Relaxed structures from a DFT study of cyclo[CH2CH2CH2CH2CHCH] adsorbed on Al-terminated γ-TiAl(110)

They can include metastable forms and reference structures, such as a clean host or a free molecule. Learned potentials proposed many of the starting structures, and made any amorphous part.

A slab (Al48C6H10Ti36), relaxed in rev-vdW-DF2 with the first 48 atoms held:
100
Lattice="12.1905 0 0 -4.0635 11.2331 0 0 0 27.5" pbc="T T F"
Al 0 1.404 6
Al 4.064 1.404 6
Al 8.127 1.404 6
Al 0 4.212 6
Al 4.064 4.212 6
Al 8.127 4.212 6
Al 0 7.021 6
Al 4.064 7.021 6
Al 8.127 7.021 6
Al 0 9.829 6
Al 4.064 9.829 6
Al 8.127 9.829 6
Ti 2.032 0 7.404
Ti 6.095 0 7.404
Ti 10.159 0 7.404
Ti 2.032 2.808 7.404
Ti 6.095 2.808 7.404
Ti 10.159 2.808 7.404
Ti -2.032 5.617 7.404
Ti 2.032 5.617 7.404
Ti 6.095 5.617 7.404
Ti -2.032 8.425 7.404
Ti 2.032 8.425 7.404
Ti 6.095 8.425 7.404
Al 0 1.404 8.808
Al 4.064 1.404 8.808
Al 8.127 1.404 8.808
Al 0 4.212 8.808
Al 4.064 4.212 8.808
Al 8.127 4.212 8.808
Al 0 7.021 8.808
Al 4.064 7.021 8.808
Al 8.127 7.021 8.808
Al 0 9.829 8.808
Al 4.064 9.829 8.808
Al 8.127 9.829 8.808
Ti 2.032 0 10.212
Ti 6.095 0 10.212
Ti 10.159 0 10.212
Ti 2.032 2.808 10.212
Ti 6.095 2.808 10.212
Ti 10.159 2.808 10.212
Ti -2.032 5.617 10.212
Ti 2.032 5.617 10.212
Ti 6.095 5.617 10.212
Ti -2.032 8.425 10.212
Ti 2.032 8.425 10.212
Ti 6.095 8.425 10.212
Al 0 1.406 11.636
Al 4.065 1.407 11.637
Al 8.127 1.402 11.629
Al -0.003 4.213 11.639
Al 4.067 4.213 11.639
Al 8.126 4.211 11.636
Al -0.002 7.017 11.638
Al 4.065 7.017 11.638
Al 8.128 7.023 11.632
Al 0 9.828 11.635
Al 4.062 9.827 11.636
Al 8.128 9.831 11.635
Ti 2.035 0.003 13.047
Ti -2.028 8.425 13.046
Ti 2.03 8.42 13.05
Ti 6.093 8.426 13.046
Ti 2.027 11.232 13.044
Ti 6.098 11.232 13.045
Ti 2.031 2.812 13.052
Ti 6.11 2.811 13.056
Ti 10.146 2.81 13.052
Ti 2.032 5.613 13.053
Ti 6.114 5.612 13.056
Ti 10.14 5.611 13.056
Al 8.127 1.393 14.344
Al -0.002 1.406 14.366
Al 4.067 1.408 14.367
Al -0.009 4.211 14.371
Al 4.072 4.213 14.37
Al -0.005 7.015 14.369
Al 4.069 7.016 14.369
Al 8.129 7.035 14.351
Al 0.001 9.829 14.368
Al 4.062 9.828 14.365
Al 8.129 9.833 14.364
Al 8.128 4.202 14.457
H 10.06 2.591 16.806
H 7.639 1.412 16.904
H 5.845 3.001 16.933
H 6.974 5.245 16.913
H 9.402 5.198 16.887
C 7.499 4.328 17.203
C 8.851 4.307 17.205
C 9.649 3.131 17.683
C 6.654 3.178 17.666
C 7.461 1.897 17.885
H 10.53 3.493 18.24
H 6.875 1.173 18.472
C 8.811 2.18 18.545
H 6.144 3.48 18.601
H 9.361 1.241 18.715
H 8.644 2.638 19.535

A slab (Al48C6H10Ti36), relaxed in rev-vdW-DF2 with the first 48 atoms held:
100
Lattice="12.1905 0 0 -4.0635 11.2331 0 0 0 27.5" pbc="T T F"
Al 0 1.404 6
Al 4.064 1.404 6
Al 8.127 1.404 6
Al 0 4.212 6
Al 4.064 4.212 6
Al 8.127 4.212 6
Al 0 7.021 6
Al 4.064 7.021 6
Al 8.127 7.021 6
Al 0 9.829 6
Al 4.064 9.829 6
Al 8.127 9.829 6
Ti 2.032 0 7.404
Ti 6.095 0 7.404
Ti 10.159 0 7.404
Ti 2.032 2.808 7.404
Ti 6.095 2.808 7.404
Ti 10.159 2.808 7.404
Ti -2.032 5.617 7.404
Ti 2.032 5.617 7.404
Ti 6.095 5.617 7.404
Ti -2.032 8.425 7.404
Ti 2.032 8.425 7.404
Ti 6.095 8.425 7.404
Al 0 1.404 8.808
Al 4.064 1.404 8.808
Al 8.127 1.404 8.808
Al 0 4.212 8.808
Al 4.064 4.212 8.808
Al 8.127 4.212 8.808
Al 0 7.021 8.808
Al 4.064 7.021 8.808
Al 8.127 7.021 8.808
Al 0 9.829 8.808
Al 4.064 9.829 8.808
Al 8.127 9.829 8.808
Ti 2.032 0 10.212
Ti 6.095 0 10.212
Ti 10.159 0 10.212
Ti 2.032 2.808 10.212
Ti 6.095 2.808 10.212
Ti 10.159 2.808 10.212
Ti -2.032 5.617 10.212
Ti 2.032 5.617 10.212
Ti 6.095 5.617 10.212
Ti -2.032 8.425 10.212
Ti 2.032 8.425 10.212
Ti 6.095 8.425 10.212
Al 0 1.402 11.632
Al 4.062 1.408 11.638
Al 8.129 1.408 11.638
Al 0.001 4.214 11.636
Al 4.06 4.212 11.639
Al 8.13 4.212 11.639
Al 0 7.023 11.629
Al 4.062 7.018 11.637
Al 8.128 7.019 11.636
Al 0.001 9.831 11.636
Al 4.063 9.83 11.635
Al 8.126 9.827 11.635
Ti 2.034 -0.001 13.045
Ti 6.097 0.005 13.05
Ti 10.155 0 13.046
Ti -2.034 8.426 13.045
Ti 2.037 8.426 13.044
Ti 6.093 8.422 13.047
Ti 2.013 2.813 13.056
Ti 6.095 2.812 13.053
Ti 10.178 2.814 13.056
Ti -2.018 5.615 13.052
Ti 2.017 5.614 13.056
Ti 6.096 5.613 13.053
Al 0 7.032 14.345
Al -0.001 1.39 14.351
Al 4.059 1.409 14.369
Al 8.133 1.41 14.369
Al 4.056 4.212 14.37
Al 8.137 4.214 14.371
Al 4.06 7.018 14.367
Al 8.129 7.019 14.366
Al 0.001 9.831 14.365
Al 4.063 9.83 14.368
Al 8.126 9.825 14.364
Al -0.001 4.223 14.457
H -1.946 5.809 16.817
H 1.172 3.192 16.912
H 10.934 3.21 16.889
H 2.275 5.449 16.936
H 0.46 7.016 16.913
C -0.715 4.106 17.209
C 0.637 4.102 17.205
C -1.527 5.272 17.692
C 1.469 5.261 17.67
C 0.646 6.532 17.893
H 9.789 4.897 18.25
H 1.225 7.261 18.481
H 1.984 4.963 18.604
C -0.699 6.231 18.555
H -1.259 7.162 18.729
H -0.524 5.771 19.544

A slab (Al48C6H10Ti36), relaxed in rev-vdW-DF2 with the first 48 atoms held:
100
Lattice="12.1905 0 0 -4.0635 11.2331 0 0 0 27.5" pbc="T T F"
Al 0 1.404 6
Al 4.064 1.404 6
Al 8.127 1.404 6
Al 0 4.212 6
Al 4.064 4.212 6
Al 8.127 4.212 6
Al 0 7.021 6
Al 4.064 7.021 6
Al 8.127 7.021 6
Al 0 9.829 6
Al 4.064 9.829 6
Al 8.127 9.829 6
Ti 2.032 0 7.404
Ti 6.095 0 7.404
Ti 10.159 0 7.404
Ti 2.032 2.808 7.404
Ti 6.095 2.808 7.404
Ti 10.159 2.808 7.404
Ti -2.032 5.617 7.404
Ti 2.032 5.617 7.404
Ti 6.095 5.617 7.404
Ti -2.032 8.425 7.404
Ti 2.032 8.425 7.404
Ti 6.095 8.425 7.404
Al 0 1.404 8.808
Al 4.064 1.404 8.808
Al 8.127 1.404 8.808
Al 0 4.212 8.808
Al 4.064 4.212 8.808
Al 8.127 4.212 8.808
Al 0 7.021 8.808
Al 4.064 7.021 8.808
Al 8.127 7.021 8.808
Al 0 9.829 8.808
Al 4.064 9.829 8.808
Al 8.127 9.829 8.808
Ti 2.032 0 10.212
Ti 6.095 0 10.212
Ti 10.159 0 10.212
Ti 2.032 2.808 10.212
Ti 6.095 2.808 10.212
Ti 10.159 2.808 10.212
Ti -2.032 5.617 10.212
Ti 2.032 5.617 10.212
Ti 6.095 5.617 10.212
Ti -2.032 8.425 10.212
Ti 2.032 8.425 10.212
Ti 6.095 8.425 10.212
Al -0.001 1.402 11.636
Al 4.064 1.405 11.636
Al 8.128 1.406 11.635
Al 0 4.211 11.63
Al 4.062 4.213 11.636
Al 8.129 4.218 11.639
Al 0.001 7.022 11.636
Al 4.06 7.021 11.637
Al 8.13 7.02 11.642
Al 0.001 9.831 11.63
Al 4.063 9.828 11.636
Al 8.128 9.824 11.638
Ti 6.102 0.004 13.045
Ti 2.033 2.805 13.044
Ti 6.097 2.813 13.049
Ti 10.156 2.811 13.047
Ti 2.022 5.619 13.044
Ti 2.023 8.425 13.047
Ti -2.037 11.231 13.046
Ti 6.094 11.23 13.048
Ti -2.008 5.624 13.062
Ti 6.086 5.62 13.054
Ti -2.012 8.419 13.062
Ti 6.09 8.421 13.054
Al 0.004 4.201 14.347
Al 0.005 9.843 14.346
Al -0.001 1.401 14.367
Al 4.064 1.405 14.364
Al 8.128 1.407 14.368
Al 4.056 4.213 14.369
Al 8.129 4.219 14.368
Al 0.016 7.026 14.445
Al 4.047 7.02 14.375
Al 8.129 7.019 14.368
Al 4.058 9.828 14.37
Al 8.126 9.825 14.367
H -2.259 8.39 16.74
H -1.933 5.685 16.829
H 0.727 5.59 17.054
H 1.504 7.873 17.059
H -0.233 9.679 17.054
C 0.024 6.386 17.322
C 0.461 7.663 17.321
C -1.363 5.985 17.733
C -0.399 8.821 17.735
C -1.883 8.454 17.778
H -2.458 9.251 18.276
H -1.308 5.075 18.355
H 9.017 6.875 18.537
C -2.098 7.108 18.473
H -0.053 9.178 18.725
H -1.723 7.168 19.51

A slab (Al48C6H10Ti36), relaxed in rev-vdW-DF2 with the first 48 atoms held:
100
Lattice="12.1905 0 0 -4.0635 11.2331 0 0 0 27.5" pbc="T T F"
Al 0 1.404 6
Al 4.064 1.404 6
Al 8.127 1.404 6
Al 0 4.212 6
Al 4.064 4.212 6
Al 8.127 4.212 6
Al 0 7.021 6
Al 4.064 7.021 6
Al 8.127 7.021 6
Al 0 9.829 6
Al 4.064 9.829 6
Al 8.127 9.829 6
Ti 2.032 0 7.404
Ti 6.095 0 7.404
Ti 10.159 0 7.404
Ti 2.032 2.808 7.404
Ti 6.095 2.808 7.404
Ti 10.159 2.808 7.404
Ti -2.032 5.617 7.404
Ti 2.032 5.617 7.404
Ti 6.095 5.617 7.404
Ti -2.032 8.425 7.404
Ti 2.032 8.425 7.404
Ti 6.095 8.425 7.404
Al 0 1.404 8.808
Al 4.064 1.404 8.808
Al 8.127 1.404 8.808
Al 0 4.212 8.808
Al 4.064 4.212 8.808
Al 8.127 4.212 8.808
Al 0 7.021 8.808
Al 4.064 7.021 8.808
Al 8.127 7.021 8.808
Al 0 9.829 8.808
Al 4.064 9.829 8.808
Al 8.127 9.829 8.808
Ti 2.032 0 10.212
Ti 6.095 0 10.212
Ti 10.159 0 10.212
Ti 2.032 2.808 10.212
Ti 6.095 2.808 10.212
Ti 10.159 2.808 10.212
Ti -2.032 5.617 10.212
Ti 2.032 5.617 10.212
Ti 6.095 5.617 10.212
Ti -2.032 8.425 10.212
Ti 2.032 8.425 10.212
Ti 6.095 8.425 10.212
Al -0.004 1.404 11.64
Al 4.067 1.405 11.639
Al 8.126 1.403 11.636
Al -0.002 4.209 11.638
Al 4.065 4.209 11.638
Al 8.127 4.215 11.632
Al 0 7.02 11.635
Al 4.063 7.019 11.636
Al 8.128 7.022 11.635
Al 0.001 9.832 11.637
Al 4.063 9.827 11.629
Al 8.126 9.831 11.637
Ti -2.028 5.617 13.046
Ti 6.093 5.617 13.046
Ti -2.029 8.428 13.047
Ti 2.026 8.423 13.044
Ti 6.098 8.424 13.046
Ti 2.032 0.004 13.053
Ti 6.109 0.003 13.054
Ti 10.144 0.002 13.053
Ti 2.032 2.804 13.053
Ti 6.113 2.804 13.056
Ti 10.139 2.802 13.057
Ti 2.03 5.611 13.05
Al 4.062 9.817 14.344
Al -0.01 1.402 14.371
Al 4.072 1.405 14.369
Al -0.006 4.206 14.369
Al 4.069 4.208 14.369
Al 8.129 4.226 14.351
Al 0 7.02 14.368
Al 4.062 7.019 14.365
Al 8.129 7.025 14.364
Al 0.004 9.832 14.367
Al 8.125 9.831 14.366
Al 8.125 1.393 14.457
H 5.912 10.947 16.823
H 5.771 0.275 16.931
H 9.406 2.342 16.898
H 6.981 2.474 16.913
H 3.443 9.855 16.904
C 7.472 1.54 17.207
C 8.822 1.471 17.214
C 9.576 0.267 17.697
C 6.584 0.421 17.666
C 3.28 10.344 17.886
H 10.464 0.599 18.261
H 2.666 9.641 18.47
H 6.083 0.74 18.6
C 4.636 10.579 18.553
H 5.151 9.621 18.725
H 4.479 11.042 19.543

A slab (Al48C6H10Ti36), relaxed in rev-vdW-DF2 with the first 48 atoms held:
100
Lattice="12.1905 0 0 -4.0635 11.2331 0 0 0 27.5" pbc="T T F"
Al 0 1.404 6
Al 4.064 1.404 6
Al 8.127 1.404 6
Al 0 4.212 6
Al 4.064 4.212 6
Al 8.127 4.212 6
Al 0 7.021 6
Al 4.064 7.021 6
Al 8.127 7.021 6
Al 0 9.829 6
Al 4.064 9.829 6
Al 8.127 9.829 6
Ti 2.032 0 7.404
Ti 6.095 0 7.404
Ti 10.159 0 7.404
Ti 2.032 2.808 7.404
Ti 6.095 2.808 7.404
Ti 10.159 2.808 7.404
Ti -2.032 5.617 7.404
Ti 2.032 5.617 7.404
Ti 6.095 5.617 7.404
Ti -2.032 8.425 7.404
Ti 2.032 8.425 7.404
Ti 6.095 8.425 7.404
Al 0 1.404 8.808
Al 4.064 1.404 8.808
Al 8.127 1.404 8.808
Al 0 4.212 8.808
Al 4.064 4.212 8.808
Al 8.127 4.212 8.808
Al 0 7.021 8.808
Al 4.064 7.021 8.808
Al 8.127 7.021 8.808
Al 0 9.829 8.808
Al 4.064 9.829 8.808
Al 8.127 9.829 8.808
Ti 2.032 0 10.212
Ti 6.095 0 10.212
Ti 10.159 0 10.212
Ti 2.032 2.808 10.212
Ti 6.095 2.808 10.212
Ti 10.159 2.808 10.212
Ti -2.032 5.617 10.212
Ti 2.032 5.617 10.212
Ti 6.095 5.617 10.212
Ti -2.032 8.425 10.212
Ti 2.032 8.425 10.212
Ti 6.095 8.425 10.212
Al -0.001 1.402 11.636
Al 4.065 1.406 11.635
Al 8.127 1.403 11.635
Al 0 4.21 11.629
Al 4.063 4.215 11.637
Al 8.128 4.215 11.636
Al -0.001 7.02 11.636
Al 4.06 7.021 11.64
Al 8.131 7.022 11.639
Al 0.001 9.832 11.632
Al 4.061 9.825 11.638
Al 8.129 9.826 11.638
Ti 2.03 0.001 13.046
Ti 6.099 0.001 13.046
Ti 2.034 2.808 13.046
Ti 6.098 2.812 13.047
Ti 10.153 2.807 13.043
Ti 6.093 11.228 13.05
Ti -2.018 5.62 13.053
Ti 2.017 5.619 13.053
Ti 6.096 5.621 13.053
Ti -2.014 8.422 13.055
Ti 2.012 8.419 13.057
Ti 6.096 8.421 13.053
Al -0.002 4.201 14.344
Al -0.002 1.403 14.365
Al 4.066 1.409 14.365
Al 8.127 1.404 14.368
Al 4.062 4.215 14.366
Al 8.131 4.216 14.367
Al 4.054 7.019 14.371
Al 8.135 7.022 14.368
Al 0.003 9.843 14.351
Al 4.058 9.823 14.369
Al 8.132 9.825 14.369
Al -0.003 7.011 14.457
H 1.769 5.255 16.815
H -0.759 4.281 16.887
H 9.776 6.013 16.938
H 1.316 7.902 16.899
H -1.099 8.149 16.922
C 0.692 7.059 17.214
C -0.653 7.191 17.212
C 1.391 5.819 17.692
C -1.591 6.115 17.669
C -0.895 4.767 17.874
H 2.291 6.108 18.261
H 10.65 4.089 18.454
C 0.472 4.931 18.539
H -2.071 6.451 18.608
H 0.942 3.948 18.701
H 0.34 5.39 19.535
